Relaxed point defects in Ga3S3As (Cm)

Each is one defect in a periodic cell, named by the atoms that it adds and removes. Nearby atoms may have rearranged, and its site needn't be the most stable one. Unless it was free, the lattice is the bulk crystal's, which may come from another functional.

One interstitial S atom (As8Ga24S25, charge -3, atomic moments summing to 0.6 μB), loosely relaxed in r2SCAN+rVV10:
57
Lattice="-0.0209 -7.5697 -6.5331 -0.0209 7.5697 -6.5331 12.4446 0 0.0008" pbc="T T T"
As 11.748 -0.028 -12.263
Ga 9.35 0.011 -11.896
S 5.671 0.025 -11.583
S 8.663 -1.957 -10.854
Ga 12.408 -1.942 -10.947
S 2.318 -1.776 -10.895
S 2.334 1.762 -10.897
Ga -0.008 1.857 -10.93
S 8.668 1.995 -10.869
Ga 6.315 -1.951 -10.73
Ga 6.325 1.99 -10.724
Ga 9.401 -1.98 -8.685
S 11.715 -1.882 -8.707
Ga 3.044 -1.824 -8.71
Ga 3.048 1.816 -8.699
S 11.715 1.858 -8.703
Ga 9.404 2.028 -8.701
S 5.402 -1.956 -8.588
S 5.406 1.974 -8.582
As 2.302 -3.937 -7.709
Ga 6.152 0.008 -7.684
As 2.313 3.94 -7.731
Ga 12.332 -3.835 -7.609
S 8.419 -3.652 -7.615
S 2.344 -0.009 -7.624
As 8.568 0.029 -7.603
S 8.496 3.736 -7.623
Ga 12.358 3.789 -7.567
As 5.615 -3.952 -5.776
As 11.755 -0.022 -5.798
As 5.642 3.987 -5.792
S 5.421 0.005 -5.521
Ga 3.252 3.974 -5.47
Ga 3.224 -3.948 -5.44
S 11.663 -3.774 -5.402
S 11.71 3.665 -5.383
Ga 9.425 0.032 -5.287
S 2.437 -1.995 -4.619
Ga 6.232 -1.964 -4.556
S 2.589 1.996 -4.638
Ga 6.193 1.995 -4.546
S 8.56 -1.929 -4.403
Ga 0.106 -1.777 -4.359
S 8.529 1.965 -4.392
Ga 0.275 1.557 -4.226
S 5.43 -1.956 -2.456
S 1.255 0.087 -2.519
S 5.451 1.958 -2.416
Ga 3.004 -1.553 -2.344
Ga 3.053 1.584 -2.328
Ga 9.164 -1.998 -2.167
S 11.467 -2.045 -2.22
S 11.362 2.019 -2.163
Ga 9.092 2.073 -2.137
Ga 5.829 -0.016 -1.166
As 8.315 0.013 -1.045
S 3.598 -0.045 -0.615

One interstitial As atom (As9Ga24S24, charge +1), loosely relaxed in r2SCAN+rVV10:
57
Lattice="-0.0209 -7.5697 -6.5331 -0.0209 7.5697 -6.5331 12.4446 0 0.0008" pbc="T T T"
As 11.772 -0.014 -12.277
S 5.385 0.016 -12.005
Ga 9.407 -0.016 -11.875
Ga 6.26 -1.985 -11.194
Ga 6.288 1.941 -11.058
S 8.579 -1.973 -10.966
S 2.288 -1.84 -10.997
Ga 12.381 -1.896 -10.94
Ga -0.015 1.848 -10.929
S 2.34 1.807 -10.939
S 8.601 1.937 -10.938
S 5.456 -2.036 -9.066
Ga 3.13 -1.91 -8.905
S 5.491 1.954 -8.895
Ga 9.273 -2.039 -8.758
Ga 3.186 1.89 -8.823
S 11.626 -1.89 -8.743
S 11.652 1.826 -8.738
Ga 9.299 1.978 -8.735
Ga 6.141 -0.045 -8.003
Ga 12.331 3.727 -7.652
As 2.305 -3.781 -7.612
S 8.567 -3.794 -7.613
Ga 12.337 -3.777 -7.646
S 2.593 0.004 -7.619
As 8.503 -0.034 -7.613
S 8.571 3.738 -7.608
As 2.293 3.758 -7.593
As 4.499 -0.818 -6.465
As 5.55 3.612 -5.808
As 5.568 -3.652 -5.686
As 11.728 -0.029 -5.684
S 11.611 -3.805 -5.436
S 11.595 3.75 -5.449
Ga 3.185 -3.782 -5.319
Ga 9.34 -0.023 -5.289
Ga 3.186 3.747 -5.328
S 5.088 0.037 -4.486
Ga 12.417 1.854 -4.362
S 8.523 -1.964 -4.321
S 2.29 -1.904 -4.296
Ga 12.402 -1.897 -4.346
S 2.309 1.851 -4.344
S 8.561 1.943 -4.348
Ga 6.249 2.053 -4.159
Ga 6.216 -2.026 -4.042
Ga 9.329 -2.049 -2.161
S 11.653 -1.92 -2.159
Ga 3.107 1.757 -2.166
S 11.67 1.872 -2.171
Ga 9.344 2.009 -2.177
Ga 3.088 -1.771 -2.122
S 5.44 2.009 -1.971
S 5.423 -2.018 -1.885
S 2.331 0.009 -1.065
Ga 6.174 0.018 -1.102
As 8.574 -0.014 -1.084

One interstitial As atom (As9Ga24S24, charge +3), loosely relaxed in r2SCAN+rVV10:
57
Lattice="-0.0209 -7.5697 -6.5331 -0.0209 7.5697 -6.5331 12.4446 0 0.0008" pbc="T T T"
As 11.693 -0.001 -12.072
S 5.366 -0.002 -11.948
Ga 9.223 0.001 -11.907
Ga 0.059 -2.009 -10.908
S 8.555 -1.956 -10.937
S 2.335 -1.873 -10.929
Ga 6.2 -1.933 -10.906
S 2.331 1.858 -10.936
Ga 6.197 1.932 -10.908
Ga 0.057 2.014 -10.914
S 8.552 1.956 -10.936
S 11.622 -1.737 -8.785
S 11.624 1.75 -8.788
Ga 9.264 -1.979 -8.743
S 5.424 -1.909 -8.723
Ga 3.113 -1.738 -8.736
Ga 3.111 1.711 -8.746
S 5.42 1.897 -8.725
Ga 9.264 1.987 -8.744
As 2.311 -3.719 -7.569
S 8.54 -3.712 -7.562
Ga 12.379 -3.531 -7.582
S 2.293 -0.011 -7.638
Ga 6.12 -0.004 -7.633
As 8.523 0.003 -7.582
Ga 12.388 3.535 -7.575
As 2.321 3.69 -7.57
S 8.557 3.727 -7.565
As 5.562 -3.783 -5.736
As 5.558 3.78 -5.733
As 11.724 0.004 -5.619
S 11.561 -3.729 -5.422
S 5.333 -0.002 -5.438
S 11.557 3.739 -5.424
Ga 3.218 -3.753 -5.294
Ga 9.34 0.002 -5.274
Ga 3.214 3.738 -5.289
S 8.515 -1.964 -4.386
Ga 0.024 -1.868 -4.369
Ga 6.173 -1.905 -4.395
Ga 0.015 1.88 -4.366
Ga 6.169 1.902 -4.396
S 8.508 1.964 -4.384
S 2.334 -1.812 -4.325
S 2.324 1.795 -4.326
S 11.557 -2.208 -2.204
Ga 9.13 -2.076 -2.202
Ga 3.096 -1.894 -2.174
S 5.406 -1.902 -2.173
Ga 3.086 1.866 -2.175
S 5.393 1.886 -2.174
Ga 9.119 2.095 -2.199
S 11.53 2.232 -2.218
As 0.062 0.001 -1.375
Ga 6.116 -0.005 -1.079
As 8.536 0.005 -1.126
S 2.431 -0.018 -0.934

One interstitial As atom (As9Ga24S24, charge -1), loosely relaxed in r2SCAN+rVV10:
57
Lattice="-0.0209 -7.5697 -6.5331 -0.0209 7.5697 -6.5331 12.4446 0 0.0008" pbc="T T T"
As 11.65 -0.001 -12.247
Ga 9.249 -0.002 -11.856
S 5.959 0.007 -11.597
S 8.656 -2.039 -10.866
Ga 12.376 -1.855 -10.92
S 2.256 -1.803 -10.875
S 2.255 1.796 -10.874
Ga 12.377 1.857 -10.921
S 8.662 2.033 -10.863
Ga 6.315 -2.024 -10.716
Ga 6.321 2.035 -10.711
Ga 9.352 -2.034 -8.701
S 11.671 -1.904 -8.707
Ga 3.051 -1.772 -8.702
Ga 3.049 1.772 -8.705
S 11.676 1.901 -8.708
Ga 9.356 2.029 -8.698
S 5.397 -1.955 -8.591
S 5.395 1.96 -8.589
As 2.33 -3.863 -7.731
Ga 12.379 -3.846 -7.694
Ga 6.142 0.003 -7.682
Ga 12.377 3.845 -7.696
As 2.328 3.86 -7.733
S 8.556 -3.796 -7.621
S 2.326 -0.001 -7.608
As 8.552 -0.003 -7.634
S 8.558 3.79 -7.623
As 5.58 -3.929 -5.773
As 11.742 0.001 -5.76
As 5.58 3.939 -5.78
Ga 3.194 -3.972 -5.456
S 11.587 -3.82 -5.506
S 5.38 0.006 -5.513
S 11.587 3.822 -5.507
Ga 3.193 3.969 -5.459
Ga 9.377 0 -5.338
S 2.31 -1.977 -4.669
S 2.308 1.973 -4.673
Ga 6.204 1.967 -4.556
Ga 6.193 -1.954 -4.547
Ga -0.012 -1.9 -4.484
Ga -0.015 1.903 -4.484
S 8.534 -1.949 -4.432
S 8.543 1.951 -4.433
Ga 3.082 -1.813 -2.526
Ga 3.08 1.813 -2.532
S 5.393 -1.944 -2.414
S 5.39 1.946 -2.427
S 11.587 -1.898 -2.301
S 11.593 1.893 -2.297
Ga 9.217 -1.977 -2.219
Ga 9.221 1.975 -2.218
As 2.003 0.001 -1.465
Ga 5.783 0.005 -1.137
As 8.342 -0.001 -1.078
S 3.76 0.01 -0.047

One interstitial As atom (As9Ga24S24, charge -3), loosely relaxed in r2SCAN+rVV10:
57
Lattice="-0.0209 -7.5697 -6.5331 -0.0209 7.5697 -6.5331 12.4446 0 0.0008" pbc="T T T"
As 11.614 -0.067 -12.212
Ga 9.24 0.027 -11.808
S 5.718 0.197 -11.441
Ga 12.256 -1.997 -10.936
S 2.318 1.747 -10.943
Ga -0.015 1.775 -10.917
S 8.55 -1.952 -10.802
S 2.147 -1.774 -10.82
S 8.651 2.073 -10.84
Ga 6.199 -1.843 -10.678
Ga 6.312 2.147 -10.602
S 11.603 -1.904 -8.677
Ga 2.961 -1.72 -8.661
Ga 3.009 1.847 -8.726
S 11.687 1.894 -8.704
Ga 9.388 2.045 -8.691
Ga 9.291 -1.987 -8.644
S 5.322 -1.875 -8.531
S 5.351 2.093 -8.478
As 2.243 3.917 -7.757
Ga 12.31 -3.865 -7.672
As 2.283 -3.832 -7.713
Ga 6.092 0.099 -7.668
S 8.358 -3.686 -7.569
S 2.284 0.09 -7.592
As 8.523 0.062 -7.581
S 8.511 3.784 -7.629
Ga 12.301 3.841 -7.572
S 3.861 6.848 -6.759
As 5.551 -3.953 -5.803
As 11.757 -0.004 -5.695
As 5.55 4.018 -5.672
S 11.571 -3.917 -5.468
S 5.356 0.057 -5.509
Ga 3.149 4.078 -5.5
Ga 3.155 -3.894 -5.43
S 11.592 3.684 -5.441
Ga 9.399 0.076 -5.272
Ga 6.215 -1.939 -4.687
S 2.272 -1.994 -4.554
S 2.451 2.062 -4.634
Ga 12.4 -1.992 -4.498
Ga 6.122 2.011 -4.465
S 8.547 -1.903 -4.44
S 8.46 1.983 -4.362
Ga 0.401 1.088 -3.849
S 5.416 -2.026 -2.618
Ga 3.115 1.813 -2.466
S 11.503 -1.962 -2.308
Ga 3.056 -1.589 -2.252
S 5.41 1.84 -2.284
Ga 9.176 -1.97 -2.208
S 11.293 2 -2.192
Ga 9.015 2.052 -2.116
As 1.502 0.202 -1.857
Ga 5.814 -0.22 -1.186
As 8.281 -0.027 -1.009

One interstitial As atom (As9Ga24S24, charge +2, atomic moments summing to 0.5 μB), loosely relaxed in r2SCAN+rVV10:
57
Lattice="-0.0209 -7.5697 -6.5331 -0.0209 7.5697 -6.5331 12.4446 0 0.0008" pbc="T T T"
Ga 9.255 -0.005 -11.962
As 11.73 -0.007 -11.976
S 5.425 0.016 -11.946
S 8.561 -1.96 -10.966
S 8.565 1.95 -10.966
S 2.305 -1.882 -10.896
Ga 6.209 -1.929 -10.913
S 2.31 1.884 -10.894
Ga 0.028 2.012 -10.853
Ga 6.212 1.959 -10.91
Ga 0.021 -2.014 -10.842
Ga 9.26 -2.008 -8.764
Ga 9.267 1.983 -8.765
S 5.399 -1.892 -8.734
S 11.61 -1.817 -8.716
Ga 3.079 -1.737 -8.714
Ga 3.083 1.756 -8.712
S 11.62 1.79 -8.727
S 5.402 1.913 -8.731
S 8.471 -3.745 -7.639
Ga 12.319 -3.702 -7.625
S 2.29 0.01 -7.617
Ga 6.103 0.01 -7.65
As 8.505 -0.012 -7.635
S 8.453 3.704 -7.633
Ga 12.316 3.685 -7.623
As 2.275 -3.717 -7.533
As 2.274 3.74 -7.539
As 5.511 -3.772 -5.732
As 11.736 0.002 -5.708
As 5.512 3.802 -5.738
S 5.302 0.022 -5.463
S 11.558 -3.771 -5.434
S 11.557 3.762 -5.427
Ga 9.352 0 -5.338
Ga 3.171 3.723 -5.253
Ga 3.171 -3.714 -5.246
S 8.483 -1.959 -4.464
S 8.503 1.96 -4.454
Ga 6.161 -1.877 -4.439
Ga 12.405 -1.858 -4.386
Ga 6.176 1.918 -4.435
Ga 12.414 1.855 -4.372
S 2.3 1.794 -4.262
S 2.292 -1.793 -4.244
S 11.418 -2.15 -2.295
Ga 9.089 -2.115 -2.272
Ga 9.156 2.086 -2.271
S 11.49 2.075 -2.253
S 5.46 -1.885 -2.205
S 5.458 1.921 -2.207
Ga 3.157 -1.863 -2.11
Ga 3.151 1.905 -2.133
As 8.557 -0.007 -1.182
As 0.489 -0.187 -1.073
Ga 6.159 0.02 -1.097
S 2.788 0.036 -0.801

One interstitial As atom (As9Ga24S24, charge -2, atomic moments summing to 0.5 μB), loosely relaxed in r2SCAN+rVV10:
57
Lattice="-0.0209 -7.5697 -6.5331 -0.0209 7.5697 -6.5331 12.4446 0 0.0008" pbc="T T T"
As 11.656 0.006 -12.269
Ga 9.258 0.013 -11.866
S 5.907 0.007 -11.568
S 8.672 -2.016 -10.859
S 2.26 -1.81 -10.872
Ga 12.371 -1.849 -10.922
S 2.267 1.817 -10.881
Ga 12.373 1.883 -10.947
S 8.683 2.033 -10.852
Ga 6.332 -2.017 -10.706
Ga 6.347 2.021 -10.688
Ga 9.37 -2.027 -8.686
S 11.682 -1.905 -8.694
Ga 3.05 -1.801 -8.703
Ga 3.033 1.763 -8.703
S 11.686 1.924 -8.713
Ga 9.373 2.024 -8.682
S 5.398 -1.964 -8.582
S 5.383 1.957 -8.573
As 2.321 -3.885 -7.732
Ga 12.367 -3.866 -7.67
Ga 6.146 -0.001 -7.684
As 2.31 3.86 -7.74
Ga 12.36 3.874 -7.678
S 8.528 -3.785 -7.637
S 2.3 -0.022 -7.627
As 8.552 0.001 -7.617
S 8.476 3.755 -7.634
As 5.628 -3.953 -5.768
As 11.746 -0.007 -5.81
As 5.585 3.943 -5.771
Ga 3.244 -3.981 -5.476
S 11.593 -3.778 -5.504
S 5.386 -0.003 -5.515
S 11.57 3.835 -5.511
Ga 3.196 3.974 -5.471
Ga 9.401 0.01 -5.322
S 2.399 -1.97 -4.746
S 2.318 1.971 -4.704
Ga 6.223 -1.959 -4.55
Ga 6.205 1.96 -4.556
Ga 12.417 1.898 -4.519
Ga 0.041 -1.867 -4.448
S 8.554 -1.926 -4.386
S 8.539 1.952 -4.416
Ga 3.088 -1.847 -2.582
Ga 3.065 1.809 -2.558
S 5.4 -1.947 -2.425
S 5.379 1.94 -2.43
S 11.573 1.898 -2.31
S 11.541 -1.868 -2.232
Ga 9.218 1.964 -2.197
Ga 9.204 -1.978 -2.142
As 1.998 -0.03 -1.519
Ga 5.759 0 -1.132
As 8.292 0.012 -1.056
S 3.728 -0.013 -0.068

One interstitial Ga atom (As8Ga25S24, charge +3), relaxed in r2SCAN+rVV10:
57
Lattice="-0.0209 -7.5697 -6.5331 -0.0209 7.5697 -6.5331 12.4446 0 0.0008" pbc="T T T"
As 11.8 0.031 -12.258
S 5.345 0.072 -11.917
Ga 9.45 0.029 -11.841
Ga 6.287 2.003 -10.991
S 8.573 -1.914 -10.923
S 2.309 -1.775 -10.888
Ga 12.4 -1.821 -10.876
S 2.305 1.856 -10.884
Ga 12.398 1.907 -10.904
S 8.59 2.001 -10.932
Ga 6.302 -1.727 -10.832
Ga 9.302 1.927 -8.769
Ga 9.326 -2.025 -8.724
S 5.404 -1.831 -8.721
S 11.639 -1.849 -8.692
Ga 3.036 -1.74 -8.705
Ga 2.925 1.799 -8.701
S 5.415 1.916 -8.727
S 11.607 1.927 -8.691
As 2.321 -3.75 -7.558
S 8.518 -3.758 -7.627
Ga 12.361 -3.753 -7.616
Ga 6.175 -0.024 -7.555
As 8.559 -0.015 -7.571
As 2.274 3.819 -7.572
Ga 6.239 3.822 -7.61
S 8.539 3.816 -7.646
Ga 12.304 3.816 -7.58
S 2.41 0.027 -7.526
As 5.515 -3.747 -5.751
As 11.821 0.03 -5.725
S 11.596 -3.754 -5.417
S 5.365 0.007 -5.382
S 11.585 3.818 -5.388
Ga 3.15 -3.752 -5.262
Ga 9.471 0.031 -5.305
Ga 2.999 3.822 -5.276
As 5.442 3.823 -5.343
Ga 6.301 -1.926 -4.455
S 8.604 -1.943 -4.404
S 2.324 -1.79 -4.354
Ga 12.416 -1.844 -4.371
S 2.333 1.844 -4.356
S 8.596 1.975 -4.392
Ga 6.323 1.807 -4.298
Ga 12.426 1.886 -4.35
Ga 9.316 -1.868 -2.243
S 11.621 -1.866 -2.159
S 5.433 -1.843 -2.192
Ga 2.936 -1.728 -2.17
Ga 3.057 1.814 -2.172
S 5.424 1.906 -2.185
S 11.665 1.912 -2.162
Ga 9.351 2.083 -2.193
S 2.427 0.045 -0.996
Ga 6.194 0.098 -1.024
As 8.578 0.072 -1.042

One interstitial Ga atom (As8Ga25S24, charge +1), relaxed in r2SCAN+rVV10:
57
Lattice="-0.0209 -7.5697 -6.5331 -0.0209 7.5697 -6.5331 12.4446 0 0.0008" pbc="T T T"
As 11.776 0.003 -12.28
S 5.454 0.009 -11.934
Ga 9.371 -0.01 -11.943
S 8.6 -1.955 -10.953
Ga 0.017 -1.898 -10.964
Ga 0.012 1.91 -10.966
S 8.609 1.936 -10.954
S 2.331 -1.856 -10.915
Ga 6.259 -1.927 -10.914
S 2.328 1.854 -10.917
Ga 6.267 1.939 -10.912
Ga 9.326 -2.001 -8.765
S 11.662 -1.749 -8.778
S 11.67 1.735 -8.777
Ga 9.333 1.977 -8.764
S 5.439 -1.896 -8.739
Ga 3.111 -1.751 -8.736
Ga 3.11 1.749 -8.741
S 5.437 1.896 -8.74
Ga 6.158 0.001 -7.66
As 2.337 -3.751 -7.584
S 8.5 -3.717 -7.627
Ga 12.385 -3.602 -7.629
S 2.346 0 -7.624
As 8.56 -0.012 -7.62
Ga 12.385 3.597 -7.636
As 2.336 3.746 -7.582
S 8.487 3.686 -7.636
As 5.547 -3.799 -5.734
As 11.778 0.001 -5.673
As 5.543 3.809 -5.735
S 11.622 -3.745 -5.456
S 5.365 0.008 -5.469
S 11.618 3.76 -5.463
Ga 3.191 -3.757 -5.281
Ga 9.399 -0.002 -5.319
Ga 3.19 3.756 -5.281
S 8.536 -1.963 -4.446
Ga 6.215 -1.905 -4.447
Ga 0.01 1.873 -4.361
Ga 6.225 1.918 -4.449
S 8.549 1.957 -4.435
Ga 0.016 -1.849 -4.336
S 2.343 -1.821 -4.296
S 2.338 1.821 -4.304
S 11.457 -2.249 -2.269
S 11.491 2.222 -2.268
Ga 9.126 -2.101 -2.237
S 5.513 -1.92 -2.227
Ga 3.201 -1.828 -2.159
Ga 3.2 1.828 -2.167
S 5.509 1.921 -2.233
Ga 9.158 2.08 -2.229
Ga 0.393 -0.019 -1.773
Ga 6.135 0.004 -1.107
As 8.554 -0.009 -1.143
S 2.843 0.003 -0.87

One interstitial Ga atom (As8Ga25S24, charge +2, atomic moments summing to 0.7 μB), loosely relaxed in r2SCAN+rVV10:
57
Lattice="-0.0209 -7.5697 -6.5331 -0.0209 7.5697 -6.5331 12.4446 0 0.0008" pbc="T T T"
As 11.705 0 -12.061
S 5.406 0.004 -11.977
Ga 9.285 -0.005 -11.899
S 8.561 -1.964 -10.953
Ga 0.058 -1.958 -10.898
S 2.349 -1.857 -10.944
Ga 6.216 -1.928 -10.93
S 2.349 1.851 -10.947
Ga 6.218 1.935 -10.928
Ga 0.058 1.963 -10.903
S 8.563 1.951 -10.949
Ga 9.293 -2.005 -8.767
S 11.649 -1.816 -8.757
Ga 3.117 -1.746 -8.754
Ga 3.115 1.742 -8.758
S 11.662 1.81 -8.758
Ga 9.306 1.99 -8.765
S 5.438 -1.901 -8.747
S 5.435 1.899 -8.746
S 2.331 -0.002 -7.654
Ga 6.156 0 -7.666
As 2.341 -3.753 -7.609
S 8.574 -3.749 -7.604
Ga 12.392 -3.654 -7.619
As 8.558 -0.006 -7.621
As 2.34 3.745 -7.609
S 8.575 3.73 -7.604
Ga 12.391 3.656 -7.62
As 5.582 -3.786 -5.761
As 5.58 3.791 -5.762
As 11.783 0 -5.723
S 5.38 0.005 -5.47
S 11.609 -3.766 -5.442
S 11.609 3.771 -5.441
Ga 3.232 -3.767 -5.326
Ga 9.406 -0.003 -5.323
Ga 3.231 3.765 -5.327
S 8.562 -1.961 -4.426
Ga 0.063 -1.862 -4.436
Ga 6.228 -1.905 -4.439
S 2.378 -1.817 -4.375
S 2.375 1.813 -4.38
Ga 0.059 1.867 -4.437
Ga 6.232 1.913 -4.439
S 8.568 1.954 -4.421
S 11.582 -2.1 -2.279
S 11.592 2.093 -2.275
Ga 9.185 -2.075 -2.234
Ga 3.165 -1.852 -2.222
S 5.477 -1.905 -2.226
Ga 3.161 1.849 -2.228
S 5.471 1.903 -2.227
Ga 9.198 2.059 -2.231
Ga 0.182 -0.005 -1.312
Ga 6.157 0.001 -1.119
As 8.575 -0.008 -1.13
S 2.608 0 -0.997

S in place of one Ga atom (As8Ga23S25, charge +3), loosely relaxed in r2SCAN+rVV10:
56
Lattice="-0.0209 -7.5697 -6.5331 -0.0209 7.5697 -6.5331 12.4446 0 0.0008" pbc="T T T"
As 11.804 -0.047 -12.235
S 5.346 -0.036 -11.994
Ga 9.412 -0.06 -11.813
Ga 6.284 1.832 -10.98
S 2.391 1.949 -11.039
Ga 6.231 -1.925 -10.921
S 8.586 1.925 -10.931
Ga 12.309 1.856 -10.893
S 8.551 -1.983 -10.845
S 2.297 -1.915 -10.803
Ga 12.388 -1.896 -10.828
S 5.492 1.975 -8.799
S 5.461 -1.838 -8.706
Ga 3.185 -1.638 -8.71
Ga 3.198 1.861 -8.715
S 11.657 1.875 -8.692
Ga 9.312 2.036 -8.728
Ga 9.217 -2.03 -8.638
S 11.586 -1.898 -8.645
S 2.246 0.114 -7.768
As 2.348 -3.768 -7.618
Ga 12.287 -3.782 -7.574
As 8.587 0.039 -7.565
Ga 6.202 0.08 -7.649
As 2.313 3.806 -7.61
S 8.556 3.768 -7.598
Ga 12.344 3.782 -7.608
S 8.467 -3.8 -7.469
As 5.589 -3.805 -5.867
As 11.816 0.034 -5.681
As 5.575 3.786 -5.731
S 5.361 0.039 -5.474
S 11.585 -3.775 -5.387
S 11.601 3.785 -5.401
S 3.116 -3.812 -5.341
Ga 9.424 0.036 -5.264
Ga 3.227 3.788 -5.299
S 2.341 -1.883 -4.482
Ga 6.27 -1.839 -4.457
S 8.573 -1.949 -4.401
Ga 6.246 1.927 -4.385
Ga 12.365 -1.855 -4.334
S 2.321 1.905 -4.287
Ga 12.41 1.902 -4.297
S 8.568 1.963 -4.313
S 5.463 -1.964 -2.282
Ga 9.303 -2.058 -2.198
S 11.649 -1.891 -2.157
Ga 3.159 -1.805 -2.215
Ga 3.193 1.675 -2.182
S 5.475 1.845 -2.176
S 11.613 1.897 -2.111
Ga 9.24 2.005 -2.106
S 2.281 -0.062 -1.185
Ga 6.194 -0.083 -1.121
As 8.584 -0.062 -1.037

S in place of one Ga atom (As8Ga23S25, charge +1), loosely relaxed in r2SCAN+rVV10:
56
Lattice="-0.0209 -7.5697 -6.5331 -0.0209 7.5697 -6.5331 12.4446 0 0.0008" pbc="T T T"
As 11.75 -0.03 -12.222
S 5.366 -0.036 -11.993
Ga 9.376 -0.016 -11.838
S 2.384 1.496 -10.978
S 8.492 1.95 -10.953
S 8.549 -1.957 -10.881
Ga -0.028 -1.883 -10.866
Ga 6.225 -1.928 -10.912
Ga 0.056 1.791 -10.879
Ga 6.156 1.88 -10.933
S 2.312 -1.93 -10.809
Ga 3.074 1.753 -8.786
Ga 9.303 2.033 -8.774
Ga 9.284 -2.027 -8.689
S 5.455 -1.87 -8.711
S 11.638 -1.909 -8.672
Ga 3.154 -1.704 -8.676
S 5.407 1.923 -8.75
S 11.645 1.883 -8.722
Ga 6.179 0.047 -7.656
As 2.318 3.789 -7.675
S 8.541 -3.79 -7.561
Ga 12.364 -3.783 -7.559
S 2.319 0.032 -7.611
As 8.57 0.027 -7.613
S 8.575 3.779 -7.634
Ga 12.353 3.789 -7.642
As 2.392 -3.789 -7.542
As 5.366 -3.789 -5.77
As 11.766 0.032 -5.69
As 5.571 3.788 -5.729
S 5.388 0.041 -5.464
Ga 3.202 3.784 -5.353
S 11.624 3.79 -5.421
S 11.774 -3.779 -5.336
Ga 9.394 0.009 -5.305
S 2.987 -3.799 -5.217
S 8.507 -1.958 -4.423
Ga 6.173 -1.878 -4.402
S 2.399 -1.473 -4.43
Ga 6.245 1.935 -4.38
Ga 0.085 -1.777 -4.339
Ga -0.011 1.89 -4.337
S 2.328 1.926 -4.283
S 8.57 1.947 -4.345
Ga 3.091 -1.742 -2.254
Ga 9.313 -2.041 -2.244
S 5.427 -1.916 -2.219
S 11.654 -1.882 -2.189
Ga 3.168 1.701 -2.151
S 5.47 1.874 -2.182
Ga 9.311 2.017 -2.153
S 11.666 1.909 -2.138
S 2.357 -0.027 -1.056
Ga 6.196 -0.039 -1.122
As 8.589 -0.037 -1.078

S in place of one Ga atom (As8Ga23S25, charge +2, atomic moments summing to 0.7 μB), relaxed in r2SCAN+rVV10:
56
Lattice="-0.0209 -7.5697 -6.5331 -0.0209 7.5697 -6.5331 12.4446 0 0.0008" pbc="T T T"
As 11.796 -0.026 -12.235
S 5.37 -0.063 -11.977
Ga 9.404 -0.04 -11.843
S 2.438 1.788 -11.056
Ga 6.247 -1.957 -10.918
S 8.57 -1.978 -10.879
Ga 6.251 1.811 -10.946
S 8.556 1.935 -10.947
Ga 12.383 1.87 -10.906
Ga -0.019 -1.877 -10.846
S 2.323 -1.935 -10.789
S 5.476 1.943 -8.77
Ga 9.279 -2.04 -8.682
S 5.467 -1.871 -8.704
S 11.635 -1.892 -8.662
Ga 3.184 -1.67 -8.671
Ga 3.168 1.859 -8.744
S 11.658 1.878 -8.71
Ga 9.312 2.023 -8.75
S 2.254 0.105 -7.753
As 2.372 -3.802 -7.599
Ga 12.322 -3.778 -7.559
Ga 6.197 0.043 -7.648
As 8.583 0.014 -7.6
As 2.3 3.83 -7.638
S 8.545 3.753 -7.62
Ga 12.332 3.789 -7.623
S 8.543 -3.802 -7.542
As 5.505 -3.867 -5.813
As 11.742 0.031 -5.674
As 5.569 3.768 -5.736
S 5.362 0.017 -5.476
S 3.157 -3.949 -5.359
S 11.669 -3.738 -5.356
S 11.61 3.806 -5.406
Ga 9.372 0.008 -5.285
Ga 3.212 3.771 -5.325
S 8.501 -1.97 -4.413
Ga 6.177 -1.89 -4.415
Ga 6.239 1.91 -4.391
Ga 0.003 -1.782 -4.293
S 2.271 -1.51 -4.337
S 2.313 1.881 -4.319
S 8.559 1.948 -4.339
Ga 12.406 1.901 -4.333
Ga 9.275 -2.063 -2.223
S 5.4 -1.931 -2.239
S 11.61 -1.885 -2.153
Ga 3.063 -1.699 -2.199
Ga 3.168 1.691 -2.192
S 5.469 1.855 -2.193
S 11.66 1.9 -2.129
Ga 9.297 2.002 -2.148
Ga 6.185 -0.064 -1.124
As 8.58 -0.05 -1.069
S 2.389 0.027 -0.986

As in place of one S atom (As9Ga24S23, charge -1), relaxed in r2SCAN+rVV10:
56
Lattice="-0.0209 -7.5697 -6.5331 -0.0209 7.5697 -6.5331 12.4446 0 0.0008" pbc="T T T"
As 11.755 0 -12.236
S 5.383 0.002 -11.975
Ga 9.388 -0.002 -11.838
Ga 0 -1.856 -10.902
S 2.327 -1.852 -10.909
Ga 6.19 -1.894 -10.874
S 8.535 -1.941 -10.899
Ga -0.003 1.873 -10.91
S 2.303 1.853 -10.919
Ga 6.208 1.924 -10.855
S 8.585 1.955 -10.941
Ga 9.304 -2.028 -8.726
S 5.418 -1.859 -8.696
S 11.642 -1.901 -8.722
Ga 3.091 -1.75 -8.721
Ga 3.155 1.749 -8.744
S 11.636 1.905 -8.73
Ga 9.293 1.985 -8.749
As 5.506 2.177 -8.589
S 2.246 0 -7.682
As 2.342 -3.786 -7.612
S 8.569 -3.805 -7.626
Ga 12.387 -3.783 -7.633
As 8.549 -0.03 -7.599
Ga 6.118 0.093 -7.643
As 2.285 3.762 -7.609
S 8.623 3.768 -7.598
Ga 12.343 3.797 -7.622
As 5.58 -3.798 -5.753
As 11.782 0.003 -5.703
As 5.562 3.805 -5.679
S 11.624 -3.775 -5.432
S 5.416 -0.022 -5.387
S 11.612 3.791 -5.405
Ga 3.215 -3.803 -5.318
Ga 9.41 -0.016 -5.319
Ga 3.18 3.788 -5.339
Ga 6.227 -1.951 -4.382
S 8.573 -1.963 -4.376
Ga 0.028 -1.864 -4.378
S 2.357 -1.856 -4.372
S 2.351 1.843 -4.374
Ga 0.02 1.867 -4.373
Ga 6.222 1.906 -4.377
S 8.568 1.928 -4.376
Ga 9.322 -2.033 -2.204
S 5.437 -1.89 -2.184
S 11.658 -1.886 -2.198
Ga 3.09 -1.792 -2.176
Ga 3.116 1.763 -2.197
S 5.452 1.895 -2.182
S 11.671 1.895 -2.188
Ga 9.327 1.999 -2.2
S 2.361 0 -1.094
Ga 6.167 -0.008 -1.096
As 8.577 -0.019 -1.071
